Relaxed crystal structures

Na2TeBr6 (P-31m), relaxed in r2SCAN+rVV10:
{"group": "P-31m", "cell": {"a": 7.034, "c": 6.381}, "sites": [["Na", "2c", "1/3", "2/3", 0], ["Te", "1b", 0, 0, 0.5], ["Br", "6k", 0.3226, 0, 0.2649]]}
